Relaxed surfaces of Cu14Hg3Si7Se24 (P1)

Miller indices refer to the conventional cell with roughly a = 11.0 Å, b = 11.9 Å, c = 7.9 Å, alpha = 90.0°, beta = 89.9°, gamma = 90.0°. A slab's termination, or an adsorbate's site, needn't be the most stable one. Unless it was free, the lattice is the bulk crystal's, which may come from another functional.

A (111) slab (28 Cu, 6 Hg, 48 Se and 14 Si atoms), relaxed in r2SCAN with the first 33 atoms held:
96
Lattice="13.6179 0 0 4.6562 13.4776 0 0 0 25.3705" pbc="T T F"
Cu 13.626 7.677 10.825
Cu 1.136 1.01 10.929
Cu 8.003 1.12 10.865
Cu 6.839 7.835 10.872
Se 5.513 9.815 10.937
Se 12.642 9.86 11.124
Se 6.847 3.207 11.17
Se 13.668 3.031 11.479
Cu 16.838 9.577 11.747
Cu 4.546 2.769 11.785
Cu 11.347 2.789 11.847
Se 3.261 4.813 11.925
Cu 10.378 9.534 11.851
Se 9.299 11.681 12.019
Se 10.265 4.941 12.082
Se 15.954 11.775 12.125
Hg 6.781 11.343 12.617
Cu 7.96 4.612 12.773
Cu 13.628 11.339 12.754
Se 12.392 13.341 12.822
Cu 14.654 4.606 12.905
Se 13.605 6.751 13.059
Se 7.109 6.867 13.073
Se 1.057 0.148 13.241
Hg 4.688 6.093 13.661
Cu 11.345 6.298 13.773
Cu 10.249 13.125 13.763
Cu 17.054 13.092 13.863
Se 11.315 1.743 14.035
Se 3.194 8.56 14.029
Se 4.401 1.754 14.094
Se 10.186 8.478 14.115
Si 14.539 8.019 14.687
Se 12.389 3.047 6.731
Hg 8.152 8.025 6.873
Se 4.692 10.02 7.325
Se 11.726 10.125 7.268
Se 6.113 2.991 7.443
Cu 12.909 1.172 7.821
Cu 5.801 8.104 8.015
Se 2.519 4.728 8.248
Cu 10.732 2.825 8.35
Cu 12.079 8.197 8.333
Se 7.903 11.53 8.408
Se 9.107 4.776 8.494
Se 14.76 11.589 8.481
Cu 4.079 2.981 8.612
Cu 16.339 9.771 8.672
Hg 13.616 3.64 8.966
Si 5.72 11.078 9.021
Si 6.908 4.162 9.093
Si 12.463 11.043 9.132
Se 11.323 13.141 9.246
Se 12.304 6.241 9.396
Se 18.126 13.133 9.433
Se 5.697 6.293 9.454
Si 3.368 5.958 9.899
Si 9.12 12.761 9.998
Si 10.134 6.125 10.14
Si 15.828 12.814 10.121
Se 3.423 1.321 10.201
Se 10.248 1.44 10.202
Se 15.913 7.994 10.151
Se 9.165 8.163 10.226
Se 7.653 3.299 14.824
Si 2.196 1.276 14.891
Si 7.96 7.986 14.898
Se 13.488 10.127 14.868
Hg 8.881 0.672 14.994
Se 14.617 3.328 15.014
Se 6.696 9.994 15.06
Si 12.292 2.898 15.75
Si 5.607 2.977 15.825
Si 4.349 9.658 15.845
Si 11.263 9.739 15.826
Cu 8.908 4.962 15.86
Se 11.277 4.984 15.853
Se 17.018 11.739 15.892
Se 10.291 11.834 15.861
Cu 2.156 5.08 15.988
Cu 7.953 11.764 15.997
Se 4.485 4.997 16.123
Cu 14.711 11.473 16.469
Se 14.701 7.015 16.694
Cu 13.498 0.122 16.817
Se 8.049 6.918 16.846
Cu 12.339 6.871 16.753
Se 2.249 0.199 16.854
Cu 5.707 6.876 16.872
Cu 6.804 0.077 17.041
Se 13.741 13.342 17.404
Se 5.54 1.896 17.728
Se 12.246 1.859 17.684
Se 4.383 8.587 17.729
Se 11.309 8.715 17.744
Hg 14.645 9.966 18.668

A (11-1) slab (28 Cu, 6 Hg, 48 Se and 14 Si atoms), relaxed in r2SCAN with the first 42 atoms held:
96
Lattice="13.6094 0 0 4.7161 13.5229 0 0 0 26.5514" pbc="T T F"
Se 7.93 1.282 10.859
Cu 14.867 5.665 10.897
Cu 8.146 5.648 11.007
Hg 13.918 12.194 10.972
Cu 7.067 12.468 10.989
Se 10.437 6.348 11.607
Se 9.346 12.723 11.799
Se 16.342 12.859 11.751
Cu 4.601 3.973 11.94
Se 3.367 5.976 11.863
Hg 11.277 3.918 11.967
Si 17.352 10.788 11.951
Si 10.41 10.709 12.061
Se 5.914 11.073 12.597
Se 6.935 4.391 12.738
Se 13.874 4.364 12.794
Se 12.582 10.985 12.827
Si 1.427 2.281 12.914
Cu 7.025 8.941 12.882
Cu 13.79 8.89 12.885
Si 7.99 2.29 13.066
Se 3.583 2.484 13.541
Se 9.309 9.422 13.541
Se 16.124 9.51 13.624
Cu 11.404 0.467 13.818
Se 10.148 2.493 13.827
Cu 3.562 7.309 13.789
Cu 10.463 7.342 13.813
Cu 4.624 0.339 13.922
Se 13.761 0.873 14.182
Se 6.896 0.926 14.507
Se 5.869 7.558 14.502
Se 12.752 7.539 14.588
Cu 5.897 12.261 14.715
Si 7.062 5.652 14.835
Cu 12.777 12.382 14.817
Si 13.821 5.568 14.894
Se 2.444 5.764 15.337
Se 9.246 5.958 15.416
Se 15.123 12.692 15.545
Cu 3.608 3.675 15.624
Se 8.102 12.759 15.649
Se 8.991 1.246 7.371
Se 2.284 1.289 7.435
Se 17.255 13.136 7.353
Se 10.391 13.152 7.692
Se 11.546 6.589 8.008
Si 15.144 13.171 8.057
Se 13.933 11.233 8.318
Si 8.273 13.21 8.402
Cu 11.628 11.499 8.728
Se 14.917 4.542 8.799
Cu 12.568 4.646 8.841
Se 6.994 11.38 8.758
Se 8.059 4.512 8.883
Cu 4.588 11.628 8.86
Si 9.088 2.649 9.232
Si 2.387 2.632 9.304
Cu 12.13 0.384 9.631
Se 11.387 2.686 9.617
Cu 8.301 9.687 9.623
Cu 14.886 9.61 9.692
Se 4.569 2.874 9.818
Cu 5.236 0.575 9.905
Se 10.635 9.707 9.914
Se 3.616 9.766 9.944
Si 11.693 7.445 10.005
Hg 5.041 7.246 10.596
Se 7.405 7.88 10.7
Se 1.191 1.233 10.823
Se 13.841 7.83 10.765
Si 16.29 10.613 15.759
Cu 10.382 3.831 15.879
Cu 13.262 9.123 16.216
Se 5.931 4.355 16.321
Se 4.902 10.737 16.264
Se 11.693 10.883 16.369
Hg 13.799 2.146 16.544
Se 12.601 4.506 16.479
Cu 7.041 2.235 16.579
Cu 6.114 8.572 16.623
Si 3.936 0.918 16.988
Cu 8.38 7.408 16.952
Hg 9.327 10.171 16.95
Se 15.348 9.235 17.273
Se 9.287 2.428 17.448
Se 2.639 2.604 17.583
Cu 4.372 12.479 17.576
Si 10.343 0.474 17.711
Cu 13.755 10.877 17.859
Cu 11.999 12.652 17.886
Hg 4.444 7.02 18.029
Se 5.786 0.892 18.208
Se 7.622 9.002 18.359
Se 12.466 0.821 18.517
Se 13.952 12.746 19.243

A (011) slab (28 Cu, 6 Hg, 48 Se and 14 Si atoms), relaxed in r2SCAN with the first 50 atoms held:
96
Lattice="11.0649 0 0 0.0862 14.259 0 0 0 29.2429" pbc="T T F"
Cu 0.051 6.341 11.322
Se 9.88 13.462 11.306
Si 5.593 6.242 11.46
Se 4.344 13.384 11.457
Cu 8.506 3.589 11.823
Se 7.108 10.724 11.892
Se 1.549 10.766 11.935
Si 2.697 3.485 11.981
Se 9.597 7.839 12.316
Cu 5.593 0.845 12.416
Se 4.334 7.851 12.432
Cu 0.102 0.83 12.459
Se 7.126 5.274 12.85
Si 2.845 12.251 13.018
Cu 8.451 12.407 12.962
Se 1.423 5.175 13.059
Se 4.005 2.294 13.448
Cu 5.675 9.567 13.463
Se 9.803 2.52 13.682
Hg 0.141 9.143 13.728
Se 7.208 0.009 14.011
Se 1.555 13.846 14.043
Cu 2.945 6.808 14.089
Cu 8.398 6.942 14.128
Hg 5.479 4.143 14.53
Se 4.14 11.088 14.55
Se 9.626 11.216 14.746
Si 0.103 4.127 14.836
Cu 2.622 1.328 15.216
Si 8.504 1.333 15.348
Se 7.021 8.552 15.344
Se 1.79 8.37 15.427
Hg 5.841 12.755 15.561
Se 9.839 5.764 15.688
Cu 0.145 12.758 15.666
Se 4.305 5.959 15.967
Se 1.494 3.124 16.338
Se 7.041 2.883 16.427
Si 8.52 10.145 16.418
Cu 2.892 10.174 16.436
Se 9.878 0.248 16.767
Cu 0.159 7.393 16.829
Se 4.053 0.349 17.016
Si 5.743 7.389 17.021
Cu 8.459 4.741 17.331
Se 1.529 11.868 17.438
Cu 2.92 4.719 17.516
Se 7.227 11.702 17.535
Cu 0.046 1.961 17.934
Se 9.875 9.082 17.917
Se 9.504 7.096 7.566
Se 2.344 12.95 7.955
Hg 0.169 14.042 8.038
Se 9.207 1.321 8.209
Si 8.248 5.582 8.789
Se 9.809 10.488 8.825
Se 6.894 13.005 8.873
Si 10.491 8.387 9.172
Se 4.544 10.234 9.197
Cu 2.448 11.367 9.638
Cu 10.548 2.568 9.714
Se 6.747 7.169 9.72
Se 1.433 7.614 9.771
Cu 2.671 14.166 9.926
Si 8.172 0.251 9.998
Se 9.812 4.703 10.257
Cu 0.087 11.763 10.277
Si 5.733 11.725 10.373
Se 4.065 4.67 10.516
Cu 8.826 9.324 10.668
Se 1.505 1.928 10.765
Se 6.986 1.96 10.85
Cu 3.052 9.154 10.778
Si 5.53 1.835 18.088
Se 4.306 8.968 18.089
Cu 8.159 13.816 18.082
Se 7.168 6.425 18.491
Se 1.4 6.203 18.557
Si 2.726 13.46 18.694
Cu 0.733 10.23 18.856
Cu 8.745 1.858 18.962
Se 4.244 3.377 19.042
Se 9.924 3.766 18.981
Cu 7.962 8.58 19.315
Cu 5.679 10.663 19.285
Cu 5.289 5.401 19.485
Se 1.309 0.695 19.593
Se 6.82 0.776 19.635
Si 2.738 7.665 19.572
Se 4.301 12.563 20.083
Cu 2.908 10.824 20.354
Se 1.485 9.13 20.779
Se 7.331 10.066 20.984
Se 3.993 6.509 21.138
Hg 5.627 8.377 21.378
Hg 3.8 1.475 22.244

A (01-1) slab (28 Cu, 6 Hg, 48 Se and 14 Si atoms), relaxed in r2SCAN with the first 56 atoms held:
96
Lattice="11.0649 0 0 0.0758 14.3214 0 0 0 29.9887" pbc="T T F"
Se 6.94 9.83 11.412
Cu 2.546 2.515 11.45
Si 8.428 2.638 11.496
Se 1.709 9.836 11.612
Cu 11.035 5.267 11.909
Se 9.794 12.409 11.911
Se 4.258 12.519 12.041
Si 5.512 5.356 12.054
Se 7.132 0.895 12.206
Cu 8.317 8.089 12.432
Cu 2.864 8.001 12.541
Se 1.393 0.762 12.607
Se 9.802 3.532 13.043
Se 3.977 3.801 13.045
Cu 0.078 10.756 13.052
Si 5.662 10.932 13.13
Se 7.045 6.269 13.481
Cu 8.365 13.534 13.521
Se 1.342 6.423 13.653
Si 2.758 13.525 13.686
Se 4.224 9.409 14.046
Se 9.758 9.077 14.118
Hg 5.679 1.746 14.198
Cu 11.048 1.843 14.235
Cu 8.425 4.673 14.643
Se 1.463 11.955 14.642
Se 7.022 11.899 14.664
Si 2.616 4.779 14.8
Hg 5.398 7.385 15.171
Se 3.978 0.172 15.348
Se 9.464 0.402 15.306
Si 11.086 7.662 15.303
Se 1.367 3.138 15.737
Cu 8.378 10.201 15.694
Cu 2.839 10.363 15.785
Se 7.065 3.164 15.927
Se 9.722 5.979 16.343
Cu 5.588 12.906 16.336
Se 3.924 5.676 16.462
Se 1.413 8.663 16.806
Hg 11.12 12.987 16.829
Si 8.358 1.535 16.937
Cu 2.73 1.563 16.917
Se 6.96 8.653 17.062
Cu 0.021 4.201 17.435
Cu 5.512 4.167 17.404
Se 9.511 11.183 17.491
Se 4.248 11.295 17.524
Cu 2.541 6.938 18.033
Se 6.934 14.253 17.995
Si 8.423 7.061 18.079
Se 1.704 14.259 18.195
Se 9.713 2.511 18.494
Cu 11.03 9.69 18.492
Se 4.177 2.621 18.624
Si 5.507 9.78 18.637
Se 1.231 2.057 7.528
Se 9.805 4.742 7.652
Se 9.391 10.537 8.679
Si 11.024 3.386 8.905
Se 1.753 13.076 8.882
Se 6.963 12.977 9.237
Si 2.147 0.97 9.293
Cu 8.596 5.277 9.521
Cu 10.832 12.138 9.633
Se 4.207 1.549 9.847
Se 9.651 1.638 9.795
Hg 10.843 8.945 10.191
Se 1.437 4.319 10.348
Si 8.214 11.564 10.361
Se 6.814 4.067 10.493
Cu 2.47 11.759 10.63
Cu 5.551 14.088 10.731
Cu 0.321 14.319 10.651
Se 9.584 6.83 10.936
Se 4.328 6.827 10.965
Cu 7.767 12.155 18.718
Se 7.055 5.403 18.924
Cu 3.36 12.846 19.104
Se 1.358 5.237 19.217
Cu 0.437 1.395 19.526
Se 3.83 8.484 19.509
Cu 8.76 9.907 19.569
Cu 7.91 3.416 19.744
Se 9.816 7.82 19.659
Si 5.614 1.014 19.776
Hg 1.476 11.115 20.023
Si 2.641 3.713 20.253
Hg 5.049 6.43 20.31
Se 6.694 10.735 20.302
Cu 2.503 0.433 20.639
Se 4.632 13.692 20.904
Se 7.201 1.771 21.237
Se 1.366 2.292 21.48
Cu 5.619 3.294 21.641
Se 3.924 4.735 21.917
